Relaxed crystal structures

Cu2VO3(AsO4) (Cc), relaxed in r2SCAN+U:
{"group": "Cc", "cell": {"a": 7.641, "b": 8.078, "c": 10.151, "beta": 113.46}, "sites": [["Cu", "4a", 0.97, 0.3178, 0.51], ["Cu", "4a", 0.0532, 0.3206, 0.9789], ["V", "4a", 0.1928, 0.0274, 0.2158], ["As", "4a", 0.8123, 0.0147, 0.2931], ["O", "4a", 1.0053, 0.0965, 0.2676], ["O", "4a", 0.4016, 0.9948, 0.3686], ["O", "4a", 0.2252, 0.1552, 0.0961], ["O", "4a", 0.1223, 0.8476, 0.1374], ["O", "4a", 0.6272, 1.0025, 0.1299], ["O", "4a", 0.7745, 0.1598, 0.3976], ["O", "4a", 0.847, 0.8276, 0.3665]]}
